Relaxed surfaces of CoZn3 (R3)

Miller indices refer to the conventional cell with roughly a = 9.0 Å, c = 11.0 Å. A slab's termination, or an adsorbate's site, needn't be the most stable one. Unless it was free, the lattice is the bulk crystal's, which may come from another functional.

A (02-21) slab (15 Co and 45 Zn atoms, net moment 14.8 μB), relaxed in r2SCAN with the first 20 atoms held:
60
Lattice="8.9904 0 0 -4.4489 7.8124 0 0 0 24.5073" pbc="T T F"
Zn 0.737 1.248 10.723
Zn 7.398 2.633 10.713
Zn 0.817 3.977 10.696
Zn 5.914 0.428 11.202
Zn 3.393 1.045 11.218
Zn -0.365 6.329 11.252
Co 4.999 2.887 11.754
Co -2.793 6.85 11.82
Co 2.195 5.896 11.896
Zn 4.517 5.211 12.299
Zn 2.601 3.367 12.48
Zn -1.908 4.56 12.5
Zn 3.822 7.788 12.462
Co 0.012 2.707 12.695
Zn 1.688 0.99 13.209
Zn 6.744 1.951 13.205
Co 0.582 4.888 13.211
Zn 4.16 1.574 13.784
Zn -1.139 6.773 13.756
Zn 1.49 7.343 13.811
Zn 0.98 6.703 7.116
Zn 5.053 1.471 7.168
Zn -1.504 7.628 7.158
Zn -3.069 5.671 7.49
Zn 3.453 6.282 7.476
Zn 4.212 3.83 7.601
Co 1.791 4.383 7.944
Co 0.59 0.251 8.076
Co 6.587 3.299 8.165
Zn -0.643 5.145 8.414
Zn 7.151 0.812 8.498
Zn 0.034 2.639 8.472
Zn 2.548 1.941 8.57
Co 4.52 0.081 9.109
Co 5.097 2.276 9.566
Zn 1.723 6.175 9.573
Zn -2.177 7.104 9.566
Zn 3.351 4.107 10.096
Zn 5.982 4.728 10.139
Zn 4.176 6.796 10.089
Zn 5.193 3.85 14.428
Zn 2.898 5.276 14.41
Zn -3.626 6.546 14.35
Zn -0.424 1.127 14.833
Zn 1.459 3.032 14.828
Zn -1.124 3.677 14.838
Co 0.476 5.577 15.44
Co 6.095 1.661 15.55
Co 2.247 0.631 15.579
Zn 4.487 0.029 16.274
Zn 3.84 2.593 16.388
Co 4.496 5.346 16.384
Zn 2.521 7.135 16.392
Zn -1.918 6.045 16.48
Co -3.987 7.554 16.689
Zn 2.233 4.563 16.94
Zn 6.201 3.655 16.983
Zn 7.829 1.664 17.297
Zn 1.363 2.086 17.336
Zn -0.266 4.115 17.321

A (10-11) slab (10 Co and 30 Zn atoms, net moment 9.4 μB), relaxed in r2SCAN with the first 15 atoms held:
40
Lattice="6.3735 0 0 -0.0326 6.3734 0 0 0 26.2084" pbc="T T F"
Zn 1.181 2.854 10.743
Co 5.156 1.856 11.139
Zn 2.848 0.77 11.167
Co 1.135 5.162 11.83
Zn 3.386 3.946 11.879
Zn 5.056 6.031 12.331
Zn 5.931 3.546 12.741
Zn 0.755 1.185 12.825
Zn 3.929 1.895 13.383
Zn 2.725 5.945 13.528
Zn 1.874 3.396 13.923
Co 4.305 4.328 14.317
Zn 0.187 5.509 14.414
Co 1.83 1.145 15.139
Zn 6.005 2.337 15.066
Zn 3.757 1.88 7.195
Zn 2.726 5.858 7.184
Zn 1.841 3.468 7.599
Co 4.474 4.255 7.815
Zn 0.245 5.622 8.02
Zn 6.036 2.326 8.467
Co 1.846 1.148 8.738
Zn 4.504 0.214 9.126
Zn 3.543 2.796 9.616
Zn 2.335 5.115 9.69
Zn 5.544 4.409 10.202
Co 0.375 0.399 10.376
Zn 4.401 0.212 15.535
Zn 3.488 2.742 15.914
Zn 2.306 5.097 16.026
Zn 5.526 4.386 16.521
Co 0.34 0.331 16.664
Zn 1.187 2.811 17.176
Co 5.076 1.829 17.501
Zn 2.8 0.761 17.733
Zn 3.345 3.749 18.332
Co 1.176 5.191 18.265
Zn 4.865 5.901 18.546
Zn 0.468 1.114 19.056
Zn 5.869 3.565 19.054

A (01-12) slab (15 Co and 45 Zn atoms, net moment 13.4 μB), relaxed in r2SCAN with the first 22 atoms held:
60
Lattice="6.3735 0 0 0 9.0365 0 0 0 27.4455" pbc="T T F"
Zn 5.508 7.502 11.445
Zn 2.339 8.367 11.505
Zn 3.929 3.452 11.899
Zn 4.417 0.765 12.211
Zn 3.386 5.967 12.28
Co 1.83 1.682 12.615
Zn 5.931 5.076 12.609
Co 1.135 6.864 13.103
Co 0.345 0 13.174
Zn 1.874 4.136 13.341
Zn 6.005 2.579 13.405
Zn 2.815 8.736 14.03
Zn 5.056 7.127 14.071
Zn 3.516 2.257 14.304
Co 4.305 4.518 14.277
Co 5.124 0.49 14.776
Zn 2.725 6.222 14.859
Zn 1.148 1.476 15.199
Zn 0.187 5.288 15.179
Zn 0.723 7.861 15.498
Zn 5.476 2.984 15.94
Zn 2.306 3.849 16
Zn 2.25 3.817 7.174
Zn 3.856 7.777 7.527
Zn 3.297 1.483 7.804
Zn 4.457 5.212 7.819
Zn 5.883 0.653 7.857
Co 1.971 6.13 8.037
Co 1.126 2.263 8.647
Zn 1.714 8.66 8.605
Zn 6.064 7.052 8.74
Co 0.42 4.535 8.759
Zn 5.091 2.699 9.334
Co 4.419 0 9.646
Zn 2.847 4.212 9.649
Zn 3.495 6.789 9.885
Co 5.155 5.039 10.305
Zn 2.801 1.681 10.378
Zn 0.236 0.807 10.679
Zn 1.152 6.015 10.695
Zn 0.711 3.322 10.999
Zn 3.814 7.969 16.416
Zn 4.346 5.284 16.718
Zn 3.327 1.451 16.791
Zn 5.876 0.566 17.064
Co 1.861 6.214 17.126
Co 1.089 2.326 17.631
Co 0.301 4.537 17.583
Zn 5.966 7.069 17.706
Zn 1.823 8.64 18.027
Zn 2.869 4.247 18.639
Zn 4.952 2.659 18.696
Co 4.319 0.077 18.845
Zn 3.462 6.798 18.934
Co 5.242 5.103 19.285
Zn 2.677 1.736 19.463
Zn 1.139 6.022 19.592
Zn 0.17 0.814 19.664
Zn 0.708 3.458 19.848
Zn 5.558 7.51 20.221
